Relaxed structures from a DFT study of these cases:
- Co (P63/mmc)
- pseudomorphic Co on Ir(110)

They can include metastable forms and reference structures, such as a clean host or a free molecule. Learned potentials proposed many of the starting structures, and made any amorphous part.

Whole layers (CoIr11, net moment 3.1 μB), relaxed in r2SCAN+rVV10 with the first 3 atoms held:
12
Lattice="2.7111 0 0 0 3.834 0 0 0 35.6" pbc="T T F"
Ir 0 0 2
Ir 1.355 1.917 3.355
Ir 0 0 4.711
Ir 1.355 1.917 6.075
Ir 0 0 7.399
Ir 1.355 1.917 8.768
Ir 0 0 10.123
Ir 1.355 1.917 11.47
Ir 0 0 12.833
Ir 1.355 1.917 14.166
Ir 0 0 15.59
Co 1.355 1.917 16.657

Whole layers (CoIr11, net moment 2.3 μB), relaxed in PBEsol with the first 3 atoms held:
12
Lattice="2.7085 0 0 0 3.8304 0 0 0 35.5665" pbc="T T F"
Ir 0 0 1.998
Ir 1.354 1.915 3.352
Ir 0 0 4.707
Ir 1.354 1.915 6.063
Ir 0 0 7.392
Ir 1.354 1.915 8.753
Ir 0 0 10.112
Ir 1.354 1.915 11.464
Ir 0 0 12.817
Ir 1.354 1.915 14.153
Ir 0 0 15.579
Co 1.354 1.915 16.608

Whole layers (CoIr11, net moment 2.3 μB), relaxed in rev-vdW-DF2 with the first 3 atoms held:
12
Lattice="2.7288 0 0 0 3.8591 0 0 0 35.8332" pbc="T T F"
Ir 0 0 2.013
Ir 1.364 1.93 3.377
Ir 0 0 4.742
Ir 1.364 1.93 6.111
Ir 0 0 7.449
Ir 1.364 1.93 8.82
Ir 0 0 10.188
Ir 1.364 1.93 11.55
Ir 0 0 12.913
Ir 1.364 1.93 14.259
Ir 0 0 15.698
Co 1.364 1.93 16.741

Whole layers (CoIr11, net moment 2.4 μB), relaxed in RPBE with the first 3 atoms held:
12
Lattice="2.7481 0 0 0 3.8864 0 0 0 36.0866" pbc="T T F"
Ir 0 0 2.027
Ir 1.374 1.943 3.401
Ir 0 0 4.775
Ir 1.374 1.943 6.156
Ir 0 0 7.5
Ir 1.374 1.943 8.882
Ir 0 0 10.259
Ir 1.374 1.943 11.629
Ir 0 0 13.002
Ir 1.374 1.943 14.358
Ir 2.748 0 15.806
Co 1.374 1.943 16.87

Whole layers (Co2Ir11, net moment 3.7 μB), relaxed in PBEsol with the first 3 atoms held:
13
Lattice="2.7085 0 0 0 3.8304 0 0 0 35.5665" pbc="T T F"
Ir 0 0 1.998
Ir 1.354 1.915 3.352
Ir 0 0 4.707
Ir 1.354 1.916 6.066
Ir 0 0.001 7.383
Ir 1.354 1.917 8.758
Ir 0 0.001 10.104
Ir 1.354 1.916 11.454
Ir 0 0.002 12.823
Ir 1.354 1.917 14.189
Ir 2.708 0.002 15.504
Co 1.355 1.917 16.846
Co 2.704 0.002 17.834

Whole layers (Co2Ir11, net moment 3.7 μB), relaxed in rev-vdW-DF2 with the first 3 atoms held:
13
Lattice="2.7288 0 0 0 3.8591 0 0 0 35.8332" pbc="T T F"
Ir 0 0 2.013
Ir 1.364 1.93 3.377
Ir 0 0 4.742
Ir 1.364 1.93 6.113
Ir 0 0.001 7.438
Ir 1.365 1.93 8.825
Ir 0 0.001 10.18
Ir 1.364 1.93 11.54
Ir 0 0.001 12.921
Ir 1.365 1.931 14.296
Ir 0 0.001 15.623
Co 1.365 1.931 16.978
Co 2.724 0.001 17.977

Whole layers (Co2Ir11, net moment 3.9 μB), relaxed in RPBE with the first 3 atoms held:
13
Lattice="2.7481 0 0 0 3.8864 0 0 0 36.0866" pbc="T T F"
Ir 0 0 2.027
Ir 1.374 1.943 3.401
Ir 0 0 4.775
Ir 1.375 1.944 6.158
Ir 0.001 0.001 7.49
Ir 1.376 1.945 8.888
Ir 0.002 0.002 10.253
Ir 1.376 1.946 11.62
Ir 0.003 0.003 13.014
Ir 1.377 1.947 14.398
Ir 0.003 0.003 15.736
Co 1.377 1.947 17.106
Co 0.004 0.004 18.122

Whole layers (Co2Ir11, net moment 4.4 μB), relaxed in r2SCAN+rVV10 with the first 3 atoms held:
13
Lattice="2.7111 0 0 0 3.834 0 0 0 35.6" pbc="T T F"
Ir 0 0 2
Ir 1.355 1.917 3.355
Ir 0 0 4.711
Ir 1.355 1.917 6.077
Ir 0 0 7.388
Ir 1.356 1.917 8.768
Ir 0.001 0 10.116
Ir 1.355 1.917 11.46
Ir 0.001 0 12.839
Ir 1.357 1.917 14.211
Ir 2.704 0 15.521
Co 1.39 1.917 16.897
Co 0.023 0 17.878

Whole layers (Co2Ir11, net moment 5 μB), relaxed in r2SCAN+rVV10 with the first 3 atoms held:
13
Lattice="2.7111 0 0 0 3.834 0 0 0 35.6" pbc="T T F"
Ir 0 0 2
Ir 1.355 1.917 3.355
Ir 0 0 4.711
Ir 1.355 1.917 6.076
Ir 0 0 7.394
Ir 1.355 1.917 8.77
Ir 0 0 10.125
Ir 1.355 1.917 11.46
Ir 0 0 12.854
Ir 1.355 1.917 14.169
Ir 0 0 15.59
Co 1.355 1.917 16.691
Co 1.355 0 17.898

Whole layers (Co2Ir11, net moment 4.6 μB), relaxed in r2SCAN+rVV10 with the first 3 atoms held:
13
Lattice="2.7111 0 0 0 3.834 0 0 0 35.6" pbc="T T F"
Ir 0 0 2
Ir 1.355 1.917 3.355
Ir 0 0 4.711
Ir 1.356 1.917 6.078
Ir 0.001 0 7.387
Ir 1.356 1.917 8.775
Ir 2.71 0 10.114
Ir 1.358 1.917 11.464
Ir 2.711 0 12.841
Ir 1.35 1.917 14.2
Ir 0.016 0 15.487
Co 0.17 1.917 17.102
Co 1.432 0 17.62

Whole layers (Co2Ir11, net moment 3.7 μB), relaxed in r2SCAN+rVV10 with the first 3 atoms held:
13
Lattice="2.7111 0 0 0 3.834 0 0 0 35.6" pbc="T T F"
Ir 0 0 2
Ir 1.355 1.917 3.355
Ir 0 0 4.711
Ir 1.355 1.917 6.078
Ir 0 0 7.39
Ir 1.355 1.917 8.773
Ir 0 0 10.114
Ir 1.355 1.917 11.469
Ir 0 0 12.828
Ir 1.355 1.917 14.221
Ir 0 0 15.476
Co 0 1.917 16.973
Co 0 0 18.138

Whole layers (Co2Ir11, net moment 4.4 μB), relaxed in r2SCAN+rVV10 with the first 3 atoms held:
13
Lattice="2.7111 0 0 0 3.834 0 0 0 35.6" pbc="T T F"
Ir 0 0 2
Ir 1.355 1.917 3.355
Ir 0 0 4.711
Ir 1.356 1.917 6.077
Ir 0.001 0 7.389
Ir 1.356 1.917 8.768
Ir 0 0 10.116
Ir 1.357 1.917 11.46
Ir 0 0.001 12.839
Ir 1.356 1.918 14.212
Ir 0.008 0.001 15.521
Co 1.318 1.917 16.9
Co 2.686 0.001 17.878

Whole layers (Co3Ir11, net moment 5.3 μB), relaxed in PBEsol with the first 3 atoms held:
14
Lattice="2.7085 0 0 0 3.8304 0 0 0 35.5665" pbc="T T F"
Ir 0 0 1.998
Ir 1.354 1.915 3.352
Ir 0 0 4.707
Ir 1.354 1.915 6.065
Ir 2.708 0 7.388
Ir 1.354 1.915 8.751
Ir 0 3.83 10.114
Ir 1.354 1.915 11.448
Ir 0 3.83 12.831
Ir 1.354 1.915 14.16
Ir 0 3.83 15.579
Co 1.355 1.915 16.633
Co 1.355 3.83 17.942
Co 0.001 1.915 18.578

Whole layers (Co3Ir11, net moment 5.4 μB), relaxed in rev-vdW-DF2 with the first 3 atoms held:
14
Lattice="2.7288 0 0 0 3.8591 0 0 0 35.8332" pbc="T T F"
Ir 0 0 2.013
Ir 1.364 1.93 3.377
Ir 0 0 4.742
Ir 1.363 1.929 6.113
Ir 2.727 0 7.444
Ir 1.361 1.929 8.817
Ir 2.725 0 10.19
Ir 1.36 1.929 11.534
Ir 2.724 0 12.928
Ir 1.36 1.929 14.267
Ir 2.724 0 15.696
Co 1.359 1.929 16.764
Co 1.36 0 18.087
Co 2.724 1.929 18.732

Whole layers (Co3Ir11, net moment 5.6 μB), relaxed in RPBE with the first 3 atoms held:
14
Lattice="2.7481 0 0 0 3.8864 0 0 0 36.0866" pbc="T T F"
Ir 0 0 2.027
Ir 1.374 1.943 3.401
Ir 0 0 4.775
Ir 1.374 1.943 6.157
Ir 0 0 7.495
Ir 1.374 1.943 8.88
Ir 0 0 10.262
Ir 1.375 1.943 11.614
Ir 0 0 13.019
Ir 1.374 1.943 14.367
Ir 0 0 15.804
Co 1.374 1.943 16.898
Co 1.374 0 18.247
Co 2.748 1.943 18.912

Whole layers (Co3Ir11, net moment 6.7 μB), relaxed in r2SCAN+rVV10 with the first 3 atoms held:
14
Lattice="2.7111 0 0 0 3.834 0 0 0 35.6" pbc="T T F"
Ir 0 0 2
Ir 1.355 1.917 3.355
Ir 0 0 4.711
Ir 1.356 1.917 6.074
Ir 0 0 7.397
Ir 1.355 1.917 8.765
Ir 0 0 10.118
Ir 1.355 1.917 11.465
Ir 2.708 0 12.833
Ir 1.359 1.917 14.189
Ir 2.707 0 15.56
Co 1.331 1.917 16.768
Co 2.394 0 18.075
Co 1.047 1.917 18.972

Whole layers (Co3Ir11, net moment 6.8 μB), relaxed in r2SCAN+rVV10 with the first 3 atoms held:
14
Lattice="2.7111 0 0 0 3.834 0 0 0 35.6" pbc="T T F"
Ir 0 0 2
Ir 1.355 1.917 3.355
Ir 0 0 4.711
Ir 1.355 1.917 6.074
Ir 0 0 7.397
Ir 1.355 1.917 8.765
Ir 0 0 10.12
Ir 1.355 1.917 11.462
Ir 0 0 12.842
Ir 1.355 1.917 14.171
Ir 0 0 15.601
Co 1.355 1.917 16.685
Co 1.355 0 17.977
Co 1.355 1.917 19.16

Whole layers (Co3Ir11, net moment 6.3 μB), relaxed in r2SCAN+rVV10 with the first 3 atoms held:
14
Lattice="2.7111 0 0 0 3.834 0 0 0 35.6" pbc="T T F"
Ir 0 0 2
Ir 1.355 1.917 3.355
Ir 0 0 4.711
Ir 1.355 1.917 6.076
Ir 0 0 7.392
Ir 1.355 1.917 8.774
Ir 0 0 10.112
Ir 1.355 1.917 11.473
Ir 0 0 12.827
Ir 1.355 1.917 14.21
Ir 0 0 15.481
Co 0 1.917 17.031
Co 1.355 0 17.712
Co 1.355 1.917 19.047

Whole layers (Co3Ir11, net moment 6.2 μB), relaxed in r2SCAN+rVV10 with the first 3 atoms held:
14
Lattice="2.7111 0 0 0 3.834 0 0 0 35.6" pbc="T T F"
Ir 0 0 2
Ir 1.355 1.917 3.355
Ir 0 0 4.711
Ir 1.355 1.917 6.075
Ir 0 0 7.392
Ir 1.355 1.917 8.773
Ir 0 0 10.111
Ir 1.355 1.917 11.473
Ir 0 0 12.82
Ir 1.355 1.917 14.209
Ir 0 0 15.48
Co 0 1.917 16.912
Co 0 0 18.286
Co 1.355 1.917 18.833

Whole layers (Co3Ir11, net moment 6.7 μB), relaxed in r2SCAN+rVV10 with the first 3 atoms held:
14
Lattice="2.7111 0 0 0 3.834 0 0 0 35.6" pbc="T T F"
Ir 0 0 2
Ir 1.355 1.917 3.355
Ir 0 0 4.711
Ir 1.356 1.917 6.074
Ir 0.001 0 7.397
Ir 1.357 1.917 8.762
Ir 0.001 0 10.123
Ir 1.358 1.917 11.459
Ir 0.002 0 12.846
Ir 1.358 1.917 14.17
Ir 0.004 0 15.603
Co 1.361 1.917 16.678
Co 1.362 3.833 17.987
Co 0.009 1.916 18.625

Whole layers (Co3Ir11, net moment 6.7 μB), relaxed in r2SCAN+rVV10 with the first 3 atoms held:
14
Lattice="2.7111 0 0 0 3.834 0 0 0 35.6" pbc="T T F"
Ir 0 0 2
Ir 1.355 1.917 3.355
Ir 0 0 4.711
Ir 1.355 1.917 6.076
Ir 0 0 7.392
Ir 1.355 1.917 8.772
Ir 0 0 10.11
Ir 1.355 1.917 11.473
Ir 0 0 12.814
Ir 1.355 1.917 14.227
Ir 0 0 15.479
Co 0 1.917 16.907
Co 0 0 18.204
Co 0 1.917 19.379

Whole layers (CoIr11, net moment 3.6 μB), relaxed in r2SCAN+rVV10 with the first 3 atoms held:
12
Lattice="2.7111 0 0 0 3.834 0 0 0 35.6" pbc="T T F"
Ir 0 0 2
Ir 1.355 1.917 3.355
Ir 0 0 4.711
Ir 1.355 1.917 6.066
Ir 0 0 7.402
Ir 1.355 1.917 8.753
Ir 0 0 10.111
Ir 1.355 1.917 11.491
Ir 0 0 12.854
Ir 1.355 1.917 14.165
Co 0 0 15.585
Ir 1.355 1.917 16.653

Whole layers (CoIr11, net moment 2.3 μB), relaxed in PBEsol with the first 3 atoms held:
12
Lattice="2.7085 0 0 0 3.8304 0 0 0 35.5665" pbc="T T F"
Ir 0 0 1.998
Ir 1.354 1.915 3.352
Ir 0 0 4.707
Ir 1.354 1.915 6.058
Ir 0 0 7.394
Ir 1.354 1.915 8.743
Ir 0 0 10.106
Ir 1.354 1.915 11.476
Ir 0 0 12.835
Ir 1.354 1.915 14.145
Co 0 0 15.533
Ir 1.354 1.915 16.615

Whole layers (CoIr11, net moment 2.4 μB), relaxed in rev-vdW-DF2 with the first 3 atoms held:
12
Lattice="2.7288 0 0 0 3.8591 0 0 0 35.8332" pbc="T T F"
Ir 0 0 2.013
Ir 1.364 1.93 3.377
Ir 0 0 4.742
Ir 1.364 1.93 6.105
Ir 0 0 7.451
Ir 1.364 1.93 8.81
Ir 0 0 10.182
Ir 1.364 1.93 11.564
Ir 0 0 12.932
Ir 1.364 1.93 14.253
Co 0 0 15.653
Ir 1.364 1.93 16.746

Whole layers (CoIr11, net moment 2.7 μB), relaxed in RPBE with the first 3 atoms held:
12
Lattice="2.7481 0 0 0 3.8864 0 0 0 36.0866" pbc="T T F"
Ir 0 0 2.027
Ir 1.374 1.943 3.401
Ir 0 0 4.775
Ir 1.374 1.943 6.149
Ir 0 0 7.502
Ir 1.374 1.943 8.872
Ir 0 0 10.252
Ir 1.375 1.943 11.646
Ir 0.001 0 13.022
Ir 1.375 1.943 14.354
Co 0 0 15.778
Ir 1.373 1.943 16.873
